Relaxed point defects in TeMg2O5 (Cmcm)

Each is one defect in a periodic cell, named by the atoms that it adds and removes. Nearby atoms may have rearranged, and its site needn't be the most stable one. Unless it was free, the lattice is the bulk crystal's, which may come from another functional.

Te in place of one O atom (Mg20O49Te11, charge +3, atomic moments summing to 0.7 μB), loosely relaxed in r2SCAN:
80
Lattice="0 0 -9.8924 0 10.1622 0 9.6881 5.0811 0" pbc="T T T"
Mg 1.941 3.577 -9.351
Mg 3.89 8.776 -9.401
Mg 5.853 3.743 -9.276
Mg 7.58 8.844 -9.313
Mg 9.67 13.467 -9.3
O 9.622 8.173 -9.106
O 3.914 3.128 -8.951
O 2.014 8.074 -8.886
O 5.66 8.181 -8.918
O 2.02 5.477 -8.791
O 5.863 5.659 -8.758
O 3.849 10.715 -8.753
O 7.617 10.734 -8.793
O 7.763 13.318 -8.836
Te 9.402 7.075 -7.568
O 0.029 7.17 -7.624
O 1.953 2.143 -7.508
Te 1.931 6.725 -7.468
O 7.59 7.725 -7.491
Te 3.952 12.105 -7.463
Te 5.739 6.949 -7.43
Te 7.752 11.993 -7.439
O 5.832 12.501 -7.389
Te 1.709 9.991 -7.289
O 3.799 7.234 -7.237
O 5.98 5.641 -6.134
O 1.808 8.259 -6.125
O 3.883 10.735 -6.132
O 7.764 10.706 -6.119
O 3.866 3.172 -6.004
O 1.806 5.618 -6.025
O 9.637 8.114 -6.001
O 7.81 13.253 -5.967
O 0.486 0.311 -5.907
O 5.744 8.178 -5.934
Mg 1.913 3.639 -5.6
Mg 5.857 3.724 -5.619
Mg 7.661 8.81 -5.616
Mg 3.909 8.693 -5.542
Mg 9.559 13.782 -5.268
Mg 0.016 1.461 -4.277
Mg 5.796 6.505 -4.308
Mg 3.9 11.595 -4.263
Mg 7.743 11.575 -4.282
Mg 1.874 6.427 -4.152
O 1.945 2.008 -4.004
O 3.78 7.119 -4.003
O 7.742 7.114 -4.029
O 5.838 12.196 -3.957
O 9.679 12.27 -3.901
O 1.899 4.541 -3.821
O 5.802 4.592 -3.814
O 3.791 9.673 -3.839
O 7.76 9.675 -3.828
O 9.558 14.849 -3.563
O 5.77 7.896 -2.58
O 3.866 2.793 -2.512
Te 1.943 3.234 -2.518
Te 5.8 3.294 -2.487
O 9.674 7.883 -2.53
Te 7.706 8.348 -2.542
Te 3.849 8.371 -2.52
O 1.895 7.925 -2.417
O 7.756 12.993 -2.392
Te 9.659 13.471 -2.341
O 1.942 4.535 -1.207
O 5.777 4.604 -1.182
O 7.66 9.646 -1.22
O 3.888 9.701 -1.228
O 7.702 7.076 -1.08
O 1.919 1.976 -1.034
O 3.862 7.126 -1.04
O 9.685 12.126 -0.953
O 5.793 12.208 -1.011
Mg 9.64 6.552 -0.936
O 0.02 9.65 -0.909
Mg 1.987 6.409 -0.737
Mg 5.779 6.502 -0.709
Mg 7.672 11.538 -0.743
Mg 3.888 11.602 -0.724

Te in place of one O atom (Mg20O49Te11, charge +5, atomic moments summing to 0.8 μB), loosely relaxed in r2SCAN:
80
Lattice="0 0 -9.8924 0 10.1622 0 9.6881 5.0811 0" pbc="T T T"
Te 0.001 4.884 -9.874
Mg 2.375 3.585 -9.259
Mg 7.315 8.668 -9.259
Mg 5.917 3.755 -9.192
Mg 3.774 8.835 -9.192
Mg 0.001 8.807 -9.062
O 0.003 0.629 -8.887
O 1.939 8.052 -8.883
O 7.751 13.132 -8.883
O 4.12 3.108 -8.813
O 5.861 5.649 -8.784
O 5.571 8.19 -8.812
O 8.012 10.566 -8.75
O 3.835 10.73 -8.785
O 1.68 5.484 -8.75
O 1.975 2.418 -7.558
O 7.716 7.5 -7.56
Te 0.003 1.83 -7.415
Te 5.778 6.874 -7.404
O 0.002 7.384 -7.412
Te 3.914 11.954 -7.404
Te 1.918 6.899 -7.328
O 3.814 7.167 -7.338
Te 7.774 11.98 -7.327
O 5.877 12.25 -7.334
O 0.003 0.459 -6.209
O 1.856 5.543 -6.1
O 5.904 5.534 -6.138
O 3.789 10.614 -6.139
O 7.837 10.624 -6.1
O 3.898 3.014 -5.914
O 1.926 8.14 -5.894
O 5.793 8.097 -5.913
O 7.766 13.221 -5.892
O 0.002 3.003 -5.808
Mg 1.958 3.641 -5.629
Mg 5.814 3.643 -5.58
Mg 3.877 8.723 -5.579
Mg 7.734 8.722 -5.629
Mg 0.002 8.758 -5.626
Mg 0.002 1.431 -4.384
Mg 1.974 6.439 -4.261
Mg 5.805 6.435 -4.343
Mg 3.885 11.515 -4.344
Mg 7.716 11.52 -4.261
O 0.001 7.048 -3.998
O 1.964 1.914 -3.886
O 7.728 6.994 -3.886
O 3.895 7.071 -3.911
O 5.795 12.15 -3.91
O 1.944 4.528 -3.78
O 5.785 4.55 -3.786
O 3.899 9.631 -3.785
O 7.747 9.608 -3.781
O 0.001 9.705 -3.819
Te 0 8.345 -2.628
Te 1.939 3.208 -2.509
Te 5.787 3.259 -2.475
Te 3.903 8.34 -2.475
Te 7.752 8.289 -2.51
O 0.001 2.777 -2.445
O 1.854 7.777 -2.409
O 7.835 12.854 -2.412
O 3.84 2.911 -2.32
O 5.85 7.99 -2.325
O 5.994 4.53 -1.147
O 1.755 4.663 -1.14
O 3.928 7.039 -1.054
O 3.7 9.611 -1.147
O 7.934 9.744 -1.141
O 5.764 12.119 -1.055
O 9.685 14.444 -1.092
Mg 0.001 1.21 -0.87
O 1.904 2.124 -0.893
O 7.785 7.205 -0.893
Mg 5.808 6.441 -0.717
O 0.002 6.632 -0.659
Mg 3.883 11.523 -0.717
Mg 2.096 6.699 -0.644
Mg 7.596 11.779 -0.643

Te in place of one O atom (Mg20O49Te11, charge +7, atomic moments summing to 0.7 μB), loosely relaxed in r2SCAN:
80
Lattice="0 0 -9.8924 0 10.1622 0 9.6881 5.0811 0" pbc="T T T"
O 0.001 3.318 -9.204
Mg 2.143 3.409 -9.229
Mg 5.842 3.739 -9.151
Mg 7.545 8.492 -9.229
Mg 3.848 8.82 -9.151
Mg -0.001 9.025 -9.098
O 0.006 0.791 -8.806
O 3.981 3.129 -8.794
O 1.541 5.481 -8.764
O 5.952 5.655 -8.765
O 1.766 8.092 -8.846
O 5.708 8.212 -8.793
O 8.144 10.561 -8.77
O 3.74 10.736 -8.763
O 7.919 13.177 -8.849
O 1.887 2.377 -7.459
O 3.769 7.246 -7.523
O 7.804 7.456 -7.462
O 5.923 12.332 -7.519
Te 5.778 6.88 -7.403
Te 3.916 11.961 -7.401
Te 0.002 1.853 -7.301
Te 1.912 6.915 -7.316
Te 7.783 12 -7.314
O 0.001 0.503 -6.101
O 1.971 5.575 -6.063
O 5.786 5.569 -6.114
O 3.906 10.652 -6.112
O 7.712 10.656 -6.063
O 3.938 3.042 -5.947
O 0 3.127 -5.9
O 5.751 8.12 -5.946
O 1.815 8.205 -5.944
O 7.872 13.287 -5.936
Mg 2.002 3.648 -5.599
Mg 7.686 8.731 -5.6
Mg 5.829 3.706 -5.527
Mg 3.863 8.789 -5.527
Mg 0.001 8.866 -5.426
Mg 0 1.466 -4.31
Mg 5.753 6.497 -4.32
Mg 3.935 11.58 -4.319
Mg 1.939 6.482 -4.186
Mg 7.749 11.564 -4.188
O 1.965 1.996 -4.016
O 7.724 7.076 -4.014
O 0.001 7.156 -3.948
O 3.837 7.155 -3.924
O 5.852 12.236 -3.925
O 1.923 4.581 -3.742
O 5.851 4.625 -3.748
O 3.835 9.707 -3.748
O 7.76 9.662 -3.744
O 0.002 9.784 -3.698
Te 1.939 3.188 -2.559
Te 7.749 8.271 -2.559
O 0 2.722 -2.506
Te 5.792 3.317 -2.455
Te 0 8.411 -2.518
Te 3.896 8.399 -2.455
O 3.853 2.909 -2.434
O 5.835 7.991 -2.431
O 7.826 12.941 -2.351
O 1.862 7.861 -2.349
O 5.893 4.544 -1.089
O 1.57 4.652 -1.128
O 3.789 9.626 -1.089
O 8.121 9.735 -1.135
O 9.683 14.608 -1.056
O 1.958 2.088 -0.988
O 3.932 7.081 -1.028
O 7.731 7.17 -0.989
O 5.757 12.161 -1.03
Mg 0 1.373 -0.815
Mg 5.796 6.449 -0.718
O 0.001 6.809 -0.74
Mg 3.893 11.531 -0.716
Mg 2.1 6.749 -0.642
Mg 7.588 11.831 -0.642
Te 9.687 10.137 -0.035

Te in place of one O atom (Mg20O49Te11, charge -3, atomic moments summing to 0.8 μB), loosely relaxed in r2SCAN:
80
Lattice="0 0 -9.8924 0 10.1622 0 9.6881 5.0811 0" pbc="T T T"
Mg 7.178 9.003 -9.504
Mg 5.941 3.653 -9.225
Mg 2.331 3.87 -9.243
Mg 3.904 8.851 -9.187
O 7.779 13.186 -9.163
Mg 9.675 13.796 -9.221
O 4.057 3.049 -8.974
O 2.053 8.222 -9.005
O 9.618 5.603 -8.881
O 5.693 8.006 -8.884
O 6.642 10.758 -8.909
O 5.783 5.529 -8.671
O 2.52 5.772 -8.719
O 3.744 10.719 -8.674
Te 9.506 9.546 -8.543
O 2.078 2.453 -7.471
O 0.232 7.594 -7.457
Te 7.593 11.701 -7.491
Te 9.668 6.815 -7.4
Te 2.022 7.041 -7.406
Te 3.915 12.057 -7.373
Te 5.777 6.819 -7.329
O 3.924 7.519 -7.258
O 5.794 12.635 -7.292
O 7.661 7.102 -7.213
O 0.097 0.354 -6.162
O 1.945 5.653 -6.134
O 7.166 10.488 -6.071
O 3.898 10.708 -6.076
O 5.637 5.502 -6.037
O 3.855 3.079 -5.799
O 5.847 8.037 -5.796
O 2.037 8.178 -5.802
Mg 1.868 3.723 -5.692
Mg 7.808 8.681 -5.67
O 7.778 13.081 -5.741
Mg 9.665 13.69 -5.658
O 0.025 2.899 -5.621
Mg 3.954 8.795 -5.566
Mg 5.888 3.594 -5.55
Mg 0.046 1.308 -4.36
Mg 7.695 11.53 -4.394
Mg 1.989 6.493 -4.305
Mg 5.835 6.493 -4.261
Mg 3.856 11.625 -4.271
O 0.039 6.959 -3.91
O 3.902 7.066 -3.917
O 7.913 9.573 -3.884
O 5.796 12.158 -3.925
O 1.912 4.523 -3.825
O 5.863 4.576 -3.774
O 7.827 6.934 -3.779
O 0.016 9.547 -3.844
O 3.927 9.676 -3.769
O 1.905 1.871 -3.736
O 5.85 7.915 -2.571
O 3.872 2.867 -2.525
Te 5.827 3.263 -2.48
O 1.99 7.91 -2.469
Te 0.014 8.266 -2.5
Te 3.921 8.348 -2.476
Te 7.782 8.36 -2.503
O 7.761 12.949 -2.465
Te 1.959 3.283 -2.44
O 0.016 2.931 -2.244
O 7.517 9.795 -1.351
O 2.155 4.657 -1.19
O 0.038 9.615 -1.217
O 5.856 4.572 -1.149
O 3.958 7.075 -1.055
O 3.961 9.654 -1.133
O 5.76 12.16 -1.09
O 0.057 7.021 -1.023
O 1.964 2.081 -0.909
O 7.714 7.216 -0.922
Mg 9.685 6.443 -0.774
Mg 5.811 6.449 -0.575
Mg 2.04 6.584 -0.621
Mg 3.903 11.591 -0.581
Mg 7.669 11.674 -0.635

Te in place of one Mg atom (Mg19O50Te11, charge +4), loosely relaxed in r2SCAN:
80
Lattice="0 0 -9.8924 0 10.1622 0 9.6881 5.0811 0" pbc="T T T"
Mg 1.966 3.738 -9.195
Mg 5.795 3.681 -9.225
Mg 0.001 8.722 -9.2
Mg 3.894 8.764 -9.225
Mg 7.723 8.816 -9.195
O 0.001 3.114 -8.917
O 3.845 3.09 -8.857
O 1.951 8.166 -8.921
O 5.843 8.169 -8.857
O 7.739 13.246 -8.92
O 5.902 5.605 -8.755
O 3.793 10.688 -8.755
O 0.004 0.488 -8.661
O 1.952 5.613 -8.715
O 7.744 10.691 -8.715
Te 0 1.878 -7.478
Te 1.934 6.942 -7.426
Te 5.778 6.885 -7.424
O 0.001 7.409 -7.435
O 3.873 7.356 -7.421
Te 3.911 11.969 -7.424
Te 7.757 12.019 -7.426
O 5.817 12.435 -7.42
O 1.864 2.341 -7.326
O 7.824 7.419 -7.326
O 1.857 5.645 -6.085
O 5.783 5.564 -6.129
O 3.906 10.647 -6.129
O 7.833 10.724 -6.084
O 0.002 0.545 -6.013
O 1.935 8.203 -5.961
O 7.755 13.282 -5.961
O 3.881 3.028 -5.914
O 5.808 8.108 -5.915
O 0.001 2.982 -5.655
Mg 2.05 3.769 -5.703
Mg 7.64 8.849 -5.702
Mg 5.824 3.656 -5.629
Mg 0.001 8.648 -5.631
Mg 3.867 8.739 -5.631
Te 0.002 1.485 -4.324
Mg 5.702 6.43 -4.333
Mg 1.924 6.497 -4.278
Mg 3.987 11.512 -4.332
Mg 7.765 11.575 -4.277
O 1.85 1.81 -3.993
O 7.84 6.889 -3.995
O 0 7.238 -3.968
O 3.825 7.052 -3.928
O 5.865 12.133 -3.927
O 1.926 4.476 -3.834
O 5.823 4.539 -3.811
O 3.869 9.62 -3.812
O 7.762 9.554 -3.833
O 9.686 14.883 -3.807
O 0.002 2.714 -2.671
O 3.829 2.722 -2.602
O 5.861 7.802 -2.604
Te 5.825 3.247 -2.484
Te 3.865 8.328 -2.486
Te 2.014 3.301 -2.424
O 1.91 7.937 -2.449
Te 0.001 8.316 -2.383
Te 7.676 8.379 -2.422
O 7.78 13.014 -2.446
O 5.718 4.545 -1.169
O 3.967 9.626 -1.169
O 1.914 4.602 -1.146
O 7.769 9.681 -1.145
O 9.687 14.756 -1.143
O 1.907 2.004 -1.038
O 0.002 7.07 -0.962
O 3.903 7.077 -1.03
O 7.785 7.081 -1.039
O 5.788 12.158 -1.029
Mg 5.804 6.444 -0.674
Mg 3.887 11.526 -0.674
Mg 0.002 1.389 -0.6
Mg 1.97 6.538 -0.606
Mg 7.721 11.617 -0.605

Te in place of one Mg atom (Mg19O50Te11, charge +2), loosely relaxed in r2SCAN:
80
Lattice="0 0 -9.8924 0 10.1622 0 9.6881 5.0811 0" pbc="T T T"
Mg 0 8.742 -9.254
Mg 1.968 3.711 -9.218
Mg 5.809 3.684 -9.231
Mg 3.88 8.764 -9.231
Mg 7.722 8.792 -9.218
O 0 3.131 -8.91
O 3.868 3.085 -8.883
O 1.938 8.167 -8.901
O 5.824 8.166 -8.882
O 7.75 13.248 -8.9
O 0.002 0.518 -8.749
O 1.956 5.603 -8.727
O 5.84 5.603 -8.743
O 3.858 10.684 -8.742
O 7.739 10.685 -8.728
Te 0.001 1.867 -7.493
O 1.906 2.295 -7.394
Te 1.946 6.915 -7.426
Te 5.794 6.903 -7.424
O 0.001 7.361 -7.426
O 3.873 7.358 -7.423
O 7.784 7.371 -7.387
Te 3.896 11.985 -7.423
Te 7.747 11.995 -7.424
O 5.818 12.44 -7.419
O 0.013 0.477 -6.115
O 1.912 5.612 -6.098
O 5.818 5.598 -6.103
O 3.871 10.679 -6.103
O 7.778 10.692 -6.097
O 3.886 3.076 -5.952
O 1.942 8.166 -5.952
O 5.802 8.16 -5.955
O 7.75 13.248 -5.95
O 0.003 3 -5.856
Mg 2.007 3.72 -5.651
Mg 0.004 8.587 -5.682
Mg 5.821 3.676 -5.617
Mg 3.868 8.757 -5.616
Mg 7.683 8.799 -5.642
Te 0.005 1.339 -4.291
Mg 1.953 6.475 -4.28
Mg 5.735 6.468 -4.293
Mg 3.953 11.548 -4.292
Mg 7.737 11.559 -4.281
O 2.007 1.977 -3.944
O 0 7.005 -3.92
O 3.858 7.08 -3.932
O 7.67 7.073 -3.944
O 0.02 9.496 -3.896
O 5.831 12.161 -3.934
O 1.965 4.539 -3.815
O 5.845 4.558 -3.798
O 3.841 9.639 -3.796
O 7.723 9.627 -3.809
O 3.878 2.813 -2.485
O 0.001 2.916 -2.457
Te 5.826 3.261 -2.469
O 1.92 7.859 -2.46
O 5.806 7.9 -2.476
Te 3.86 8.342 -2.465
O 7.77 12.95 -2.465
Te 1.99 3.314 -2.437
Te 0.003 8.233 -2.438
Te 7.696 8.393 -2.438
O 5.825 4.572 -1.158
O -0.001 9.65 -1.236
O 3.85 9.654 -1.156
O 1.992 4.607 -1.133
O 7.693 9.687 -1.133
O 1.926 2.016 -1.023
O 3.887 7.094 -0.996
O 7.762 7.097 -1.023
O 5.803 12.174 -1.001
O -0.001 7.059 -0.938
Mg 5.809 6.486 -0.662
Mg 9.686 6.491 -0.686
Mg 3.881 11.567 -0.663
Mg 1.97 6.517 -0.622
Mg 7.72 11.597 -0.623

Te in place of one Mg atom (Mg19O50Te11, charge +3, atomic moments summing to 0.9 μB), loosely relaxed in r2SCAN:
80
Lattice="0 0 -9.8924 0 10.1622 0 9.6881 5.0811 0" pbc="T T T"
Mg 1.966 3.726 -9.206
Mg 5.801 3.682 -9.229
Mg 0.001 8.732 -9.232
Mg 3.889 8.763 -9.23
Mg 7.724 8.807 -9.205
O 0 3.129 -8.903
O 3.855 3.087 -8.871
O 1.945 8.167 -8.911
O 5.835 8.168 -8.871
O 7.744 13.247 -8.909
O 0.004 0.507 -8.711
O 1.956 5.61 -8.723
O 5.869 5.604 -8.749
O 3.829 10.685 -8.749
O 7.739 10.69 -8.723
Te 0.001 1.871 -7.483
O 1.889 2.315 -7.359
Te 1.941 6.929 -7.425
Te 5.786 6.894 -7.423
O 0.001 7.387 -7.432
O 3.874 7.357 -7.422
O 7.801 7.394 -7.355
Te 3.904 11.977 -7.424
Te 7.75 12.007 -7.423
O 5.817 12.437 -7.419
O 0.004 0.503 -6.066
O 1.886 5.627 -6.095
O 5.807 5.582 -6.114
O 3.882 10.665 -6.114
O 7.806 10.706 -6.093
O 1.94 8.183 -5.954
O 7.751 13.263 -5.954
O 3.883 3.053 -5.933
O 5.806 8.134 -5.934
O 0.003 2.978 -5.754
Mg 2.028 3.744 -5.678
Mg 0.001 8.605 -5.654
Mg 7.662 8.823 -5.675
Mg 5.821 3.665 -5.624
Mg 3.869 8.748 -5.625
Te -0.001 1.423 -4.305
Mg 5.72 6.448 -4.31
Mg 1.941 6.481 -4.279
Mg 3.969 11.53 -4.31
Mg 7.748 11.562 -4.279
O 1.937 1.906 -3.961
O 7.752 6.988 -3.964
O 0.001 7.11 -3.945
O 3.843 7.063 -3.93
O 5.846 12.145 -3.93
O 9.687 14.695 -3.86
O 1.954 4.511 -3.826
O 5.838 4.547 -3.805
O 3.851 9.628 -3.807
O 7.734 9.592 -3.824
O 0.002 2.836 -2.563
O 3.848 2.77 -2.545
Te 5.822 3.252 -2.478
O 1.918 7.89 -2.455
O 5.841 7.851 -2.546
Te 3.867 8.333 -2.479
O 7.772 12.97 -2.453
Te 1.995 3.314 -2.43
Te 0 8.272 -2.41
Te 7.694 8.392 -2.43
O 5.776 4.559 -1.165
O 3.907 9.64 -1.166
O -0.001 9.663 -1.196
O 1.951 4.611 -1.138
O 7.733 9.69 -1.138
O 1.916 2.018 -1.025
O 3.901 7.088 -1.012
O 7.774 7.097 -1.026
O 5.79 12.169 -1.012
O 0.001 7.066 -0.944
Mg 0.001 1.396 -0.651
Mg 5.811 6.466 -0.667
Mg 3.88 11.548 -0.667
Mg 1.972 6.532 -0.614
Mg 7.718 11.611 -0.614

Te in place of one Mg atom (Mg19O50Te11, charge +1, atomic moments summing to 0.9 μB), loosely relaxed in r2SCAN:
80
Lattice="0 0 -9.8924 0 10.1622 0 9.6881 5.0811 0" pbc="T T T"
Mg 0.001 8.714 -9.282
Mg 1.971 3.696 -9.228
Mg 5.829 3.698 -9.235
Mg 3.86 8.778 -9.236
Mg 7.719 8.778 -9.225
O 0 3.078 -9.111
O 3.904 3.099 -8.917
O 1.933 8.153 -8.9
O 5.786 8.182 -8.915
O 7.756 13.236 -8.899
O 0.005 0.459 -8.778
O 1.936 5.591 -8.731
O 5.857 5.621 -8.741
O 3.841 10.701 -8.74
O 7.758 10.674 -8.73
Te 0.001 1.858 -7.561
O 1.973 2.383 -7.403
Te 1.941 6.898 -7.425
Te 5.794 6.936 -7.426
O 0.001 7.349 -7.423
O 3.862 7.353 -7.429
O 7.714 7.465 -7.399
Te 3.895 12.018 -7.427
Te 7.748 11.98 -7.424
O 5.828 12.435 -7.426
O 1.904 5.593 -6.1
O 5.827 5.619 -6.107
O 3.864 10.7 -6.109
O 7.786 10.674 -6.1
O 0.005 0.445 -6.027
O 3.923 3.1 -5.936
O 1.939 8.146 -5.949
O 5.764 8.183 -5.936
O 7.753 13.229 -5.947
Mg 0.002 8.596 -5.684
Mg 2.001 3.695 -5.611
Mg 5.839 3.697 -5.616
Mg 3.849 8.778 -5.615
Mg 7.688 8.776 -5.607
O 0.001 3.006 -5.516
Te 0.001 1.39 -4.302
Mg 1.95 6.471 -4.282
Mg 5.73 6.481 -4.296
Mg 3.959 11.561 -4.297
Mg 7.739 11.553 -4.283
O 2.031 2.015 -3.96
O 7.654 7.101 -3.961
O 0 6.907 -3.877
O 3.852 7.085 -3.938
O 0.01 9.409 -3.898
O 5.837 12.166 -3.938
O 2.059 4.565 -3.796
O 5.865 4.566 -3.794
O 3.823 9.647 -3.793
O 7.629 9.648 -3.793
O 3.897 2.808 -2.481
Te 5.834 3.26 -2.469
O 1.927 7.836 -2.451
O 5.791 7.891 -2.478
Te 0.002 8.21 -2.455
Te 3.855 8.341 -2.468
O 7.764 12.921 -2.453
O 0.001 3.019 -2.438
Te 2.001 3.321 -2.443
Te 7.688 8.4 -2.442
O 5.838 4.577 -1.161
O -0.001 9.623 -1.243
O 3.843 9.658 -1.16
O 1.938 1.993 -1.064
O 2.057 4.6 -1.127
O 7.752 7.073 -1.064
O 7.631 9.68 -1.125
O 3.883 7.096 -0.992
O 5.808 12.176 -0.995
O 0 7.042 -0.934
Mg 0.001 1.408 -0.709
Mg 5.803 6.496 -0.664
Mg 3.888 11.577 -0.664
Mg 1.971 6.506 -0.628
Mg 7.719 11.587 -0.628

One interstitial Mg atom (Mg41O100Te20, charge +2), loosely relaxed in r2SCAN:
161
Lattice="7.7505 0 9.8924 -7.7505 -10.1622 0 3.8752 -10.1622 -9.8924" pbc="T T T"
O 1.919 -12.157 -8.884
O 3.885 -9.639 -8.74
Te -3.861 -18.504 -7.409
O -1.939 -18.047 -7.405
Te 1.922 -13.427 -7.426
O -0.007 -12.957 -7.398
O -1.942 -14.726 -6.093
O 1.93 -14.729 -6.104
O -0.01 -9.65 -6.103
O 3.888 -9.656 -6.1
O 1.962 -12.162 -5.964
O -3.865 -17.256 -5.917
O -0.013 -17.25 -5.931
O -1.942 -12.161 -5.92
Mg -1.936 -16.638 -5.599
Mg 1.918 -16.646 -5.603
Mg 0.007 -11.576 -5.622
Mg 3.878 -11.569 -5.595
Mg 1.95 -6.485 -5.603
Mg -0.003 -18.919 -4.3
Mg -1.925 -13.831 -4.292
Mg 1.957 -13.841 -4.292
Mg -0.003 -8.763 -4.293
Mg 3.883 -8.761 -4.296
O 3.888 -13.236 -3.964
O 1.913 -18.324 -3.931
O -3.879 -13.305 -3.906
O 0.008 -13.247 -3.944
O 1.931 -8.177 -3.922
O 5.822 -8.167 -3.912
O -1.929 -15.751 -3.75
O 1.946 -15.758 -3.791
O -0.006 -10.682 -3.803
O 3.894 -10.672 -3.79
O 7.737 -10.67 -3.796
O 1.926 -5.599 -3.757
O 3.881 -17.53 -2.498
Te 1.953 -17.061 -2.469
O 1.959 -12.424 -2.504
O 5.814 -12.441 -2.489
Te -3.876 -12.046 -2.465
Te 0.039 -11.985 -2.487
Te 3.892 -11.985 -2.481
Te 7.737 -11.984 -2.488
Te -1.956 -6.906 -2.482
Te 1.943 -6.923 -2.464
Te 5.809 -6.914 -2.459
O -0.011 -17.452 -2.401
O -5.819 -12.477 -2.42
O -1.933 -12.474 -2.418
O 3.874 -7.41 -2.447
O 0.007 -7.307 -2.419
O 5.818 -15.78 -1.158
O 0.021 -10.691 -1.155
O 3.885 -10.682 -1.15
O 7.742 -10.687 -1.156
O -1.978 -5.61 -1.156
O 1.981 -15.761 -1.145
O -2.17 -15.742 -1.099
O -3.876 -10.768 -1.127
O 2.164 -5.587 -1.105
O 1.957 -18.33 -1.011
O 0.078 -13.252 -1.013
O 3.891 -13.244 -1.016
O 7.734 -13.247 -1.021
O -1.963 -8.188 -1.032
O 1.909 -8.135 -0.954
O -0.078 -3.106 -1.026
O -3.876 -13.372 -0.942
O 5.839 -8.127 -0.948
Mg 3.888 -18.929 -0.67
Mg 5.811 -13.853 -0.673
Mg 1.992 -13.844 -0.667
Mg -1.799 -13.713 -0.688
Mg -3.889 -8.794 -0.68
Mg -0.049 -8.771 -0.677
Mg 3.878 -8.768 -0.712
Mg 7.796 -8.774 -0.683
Mg -1.992 -3.688 -0.671
Mg 1.798 -3.555 -0.688
Mg 3.875 -5.082 -0.002
Mg 1.992 -16.636 0.668
Mg 5.813 -16.634 0.669
Mg -3.878 -11.555 0.71
Mg 0.048 -11.553 0.672
Mg 7.737 -11.558 0.666
Mg 3.888 -11.53 0.677
Mg 1.798 -6.611 0.684
Mg 5.952 -6.609 0.685
Mg -1.994 -6.48 0.664
Mg -0.045 -1.39 0.68
O -1.91 -12.19 0.949
O 3.875 -6.953 0.938
O 1.912 -2.036 0.945
O 3.891 -17.241 1.018
O 1.962 -12.134 1.029
O 5.808 -12.132 1.029
O -3.893 -7.081 1.012
O -0.079 -7.071 1.009
O 7.828 -7.056 1.024
O -3.885 -9.642 1.148
O -0.023 -9.632 1.149
O 3.876 -9.557 1.124
O 7.766 -9.625 1.143
O -1.983 -4.564 1.142
O 2.17 -4.583 1.096
O 5.585 -4.577 1.101
O 1.977 -14.713 1.153
O 5.807 -14.707 1.154
O -0.008 -13.017 2.414
O 1.932 -7.851 2.414
O 5.818 -7.848 2.417
O 0.01 -2.874 2.398
O 3.876 -2.753 2.444
Te -1.944 -13.402 2.459
Te 1.954 -13.417 2.479
Te 5.811 -13.409 2.484
O 3.878 -12.949 2.507
Te -3.892 -8.339 2.479
Te -0.04 -8.339 2.482
Te 3.876 -8.278 2.462
Te 7.788 -8.341 2.48
O -1.96 -7.899 2.5
O 9.708 -7.897 2.509
Te 1.942 -3.248 2.456
O 1.929 -4.573 3.747
O 1.939 -14.729 3.8
O -3.893 -9.653 3.787
O 0.002 -9.643 3.798
O 3.877 -9.601 3.777
O 5.825 -4.564 3.752
O -1.931 -12.149 3.918
O -0.009 -7.078 3.94
O 7.758 -7.086 3.95
O 3.879 -7.019 3.902
O 1.929 -1.994 3.91
O 1.922 -12.161 3.952
Mg 0.001 -11.561 4.29
Mg 3.873 -11.538 4.258
Mg 1.924 -6.493 4.287
Mg 5.829 -6.485 4.282
Mg 3.868 -1.401 4.293
Mg 1.921 -13.84 5.606
Mg 3.877 -8.786 5.632
Mg -0.008 -8.75 5.617
Mg 1.934 -3.687 5.597
Mg 5.8 -3.678 5.598
O 1.941 -8.163 5.916
O 5.828 -8.162 5.937
O 3.864 -3.07 5.914
O 7.743 -3.078 5.94
O 0.009 -10.675 6.101
O 3.873 -10.723 6.113
O 1.939 -5.6 6.088
O 5.811 -5.595 6.089
O 3.871 -7.374 7.381
Te 1.939 -6.916 7.404
O 5.793 -2.268 7.38
Te 7.712 -1.822 7.409
O -0.018 -10.701 8.747
O 1.943 -8.193 8.859
